Relaxed structures: P63/mmc K3Sb(0001) on Fm-3m LiI(100)

3 cells of K3Sb(0001) on 5 of LiI(100), with [11-20] along [001]; the film is strained by −1.0% and −4.7% in the plane and +1.2% along its normal. The learned potential PET-MAD placed the film on the substrate, for up to three pairs of terminations. DFT then relaxed up to 6 Å on each side of the interface, with the rest of the substrate held and the rest of the film rigid, and the same atoms of each slab alone.

The interface (35 I, 45 K, 35 Li and 15 Sb atoms), relaxed in r2SCAN+rVV10:
130
Lattice="4.2215 4.2215 0 -12.6645 8.443 0 0 0 60.48" pbc="T T F"
I -2.106 2.107 7.013
I -6.327 6.328 7.013
I -2.106 6.328 7.013
I -10.549 10.55 7.013
I -6.327 10.55 7.013
Li -4.216 4.223 7.278
Li 0.005 4.223 7.278
Li -12.659 8.444 7.278
Li -8.438 8.444 7.278
Li -4.216 8.444 7.278
Li -2.097 2.118 9.941
Li -6.319 6.339 9.941
Li -2.097 6.339 9.941
Li -10.54 10.561 9.941
Li -6.319 10.561 9.941
I -4.218 4.219 10.072
I 0.003 4.219 10.072
I -12.661 8.441 10.072
I -8.44 8.441 10.072
I -4.218 8.441 10.072
Li 0 0 12.991
I -2.111 2.111 12.991
I 2.111 2.111 12.991
Li -4.221 4.221 12.991
Li 0 4.221 12.991
I -6.332 6.332 12.991
I -2.111 6.332 12.991
Li -8.443 8.443 12.991
Li -4.221 8.443 12.991
I -6.332 10.554 12.991
I 0 0 15.976
Li -2.111 2.111 15.976
Li 2.111 2.111 15.976
I -4.221 4.221 15.976
I 0 4.221 15.976
Li -6.332 6.332 15.976
Li -2.111 6.332 15.976
I -8.443 8.443 15.976
I -4.221 8.443 15.976
Li -6.332 10.554 15.976
Li 0 0 18.961
I -2.111 2.111 18.961
I 2.111 2.111 18.961
Li -4.221 4.221 18.961
Li 0 4.221 18.961
I -6.332 6.332 18.961
I -2.111 6.332 18.961
Li -8.443 8.443 18.961
Li -4.221 8.443 18.961
I -6.332 10.554 18.961
I -4.226 4.212 21.907
I 0.01 4.232 21.929
I -8.449 8.439 21.924
I -4.257 8.434 21.92
Li -2.075 2.105 21.966
Li -6.347 6.282 22.01
Li -2.13 6.339 22.031
I -12.635 8.448 21.983
Li -6.359 10.564 22.007
Li 2.128 2.138 22.068
Li -4.22 4.218 24.724
Li -8.462 8.322 24.692
Li -4.399 8.356 24.736
Li 0.058 4.331 24.76
I -2.094 2.147 24.923
I -6.382 6.259 24.96
I -2.146 6.334 25
Li -12.572 8.511 24.978
I -10.51 10.595 25.046
I -6.336 10.52 25.072
K -2.534 8.427 28.153
K -8.426 9.988 28.175
K -1.36 2.882 28.279
K -9.293 6.61 29.501
K 1.947 3.79 29.895
Sb -0.372 6.197 29.943
Sb -6.036 7.593 29.851
Sb -11.685 8.966 29.857
K -3.642 5.256 30.068
K -2.818 8.604 31.713
K -8.316 9.852 31.707
K -1.308 2.841 31.769
K -0.367 6.131 33.501
K -5.996 7.538 33.501
K -11.625 8.946 33.501
Sb -1.287 2.828 35.305
K 1.974 3.789 35.305
K -3.654 5.196 35.305
K -9.283 6.603 35.305
Sb -2.694 8.457 35.305
Sb -8.323 9.864 35.305
K -0.368 6.132 37.109
K -5.997 7.539 37.109
K -11.626 8.946 37.109
K -1.314 2.857 38.91
K -2.721 8.485 38.91
K -8.35 9.893 38.91
K 1.972 3.793 40.713
K -3.657 5.2 40.713
Sb -0.395 6.16 40.714
K -9.286 6.607 40.713
Sb -6.024 7.567 40.714
Sb -11.653 8.974 40.714
K -1.314 2.857 42.517
K -2.721 8.485 42.517
K -8.35 9.893 42.517
K -0.367 6.131 44.318
K -5.996 7.538 44.318
K -11.625 8.946 44.318
Sb -1.287 2.828 46.123
K 1.974 3.789 46.123
K -3.654 5.196 46.123
K -9.283 6.603 46.123
Sb -2.694 8.457 46.123
Sb -8.323 9.864 46.123
K -0.368 6.132 47.926
K -5.997 7.539 47.926
K -11.626 8.946 47.926
K -1.327 2.864 49.737
K -2.734 8.492 49.737
K -8.363 9.9 49.737
K 1.965 3.805 51.527
K -3.663 5.212 51.527
K -9.292 6.62 51.527
Sb -0.409 6.176 51.581
Sb -6.037 7.583 51.581
Sb -11.666 8.99 51.581
K -1.312 2.857 53.352
K -2.719 8.486 53.352
K -8.348 9.893 53.352

The strained slab of P63/mmc K3Sb(0001) alone (45 K and 15 Sb atoms), relaxed in r2SCAN+rVV10:
60
Lattice="4.2215 4.2215 0 -12.6645 8.443 0 0 0 38.4" pbc="T T F"
K -1.324 2.826 6.554
K -2.743 8.479 6.553
K -8.369 9.888 6.557
Sb -0.43 6.171 8.337
Sb -6.059 7.58 8.343
Sb -11.689 8.989 8.338
K 1.935 3.802 8.424
K -3.681 5.213 8.391
K -9.317 6.626 8.414
K -1.348 2.871 10.182
K -2.737 8.499 10.174
K -8.367 9.905 10.18
K -0.382 6.124 11.995
K -6.011 7.531 11.995
K -11.64 8.938 11.995
Sb -1.302 2.821 13.799
K 1.96 3.781 13.8
K -3.669 5.188 13.8
K -9.298 6.596 13.8
Sb -2.709 8.449 13.799
Sb -8.338 9.857 13.799
K -0.383 6.124 15.603
K -6.012 7.531 15.603
K -11.64 8.938 15.603
K -1.329 2.849 17.404
K -2.736 8.478 17.404
K -8.365 9.885 17.404
K 1.957 3.785 19.207
K -3.672 5.192 19.207
Sb -0.41 6.152 19.208
K -9.301 6.599 19.207
Sb -6.039 7.56 19.208
Sb -11.667 8.967 19.208
K -1.329 2.849 21.011
K -2.736 8.478 21.011
K -8.365 9.885 21.011
K -0.382 6.124 22.812
K -6.011 7.531 22.812
K -11.64 8.938 22.812
Sb -1.302 2.821 24.617
K 1.96 3.781 24.617
K -3.669 5.188 24.617
K -9.298 6.596 24.617
Sb -2.709 8.449 24.617
Sb -8.338 9.857 24.617
K -0.383 6.124 26.421
K -6.012 7.531 26.421
K -11.64 8.938 26.421
K -1.342 2.856 28.231
K -2.749 8.485 28.231
K -8.378 9.892 28.231
K 1.951 3.798 30.021
K -3.678 5.205 30.021
K -9.307 6.612 30.021
Sb -0.424 6.168 30.075
Sb -6.052 7.575 30.075
Sb -11.681 8.983 30.075
K -1.326 2.849 31.847
K -2.734 8.478 31.847
K -8.362 9.885 31.847
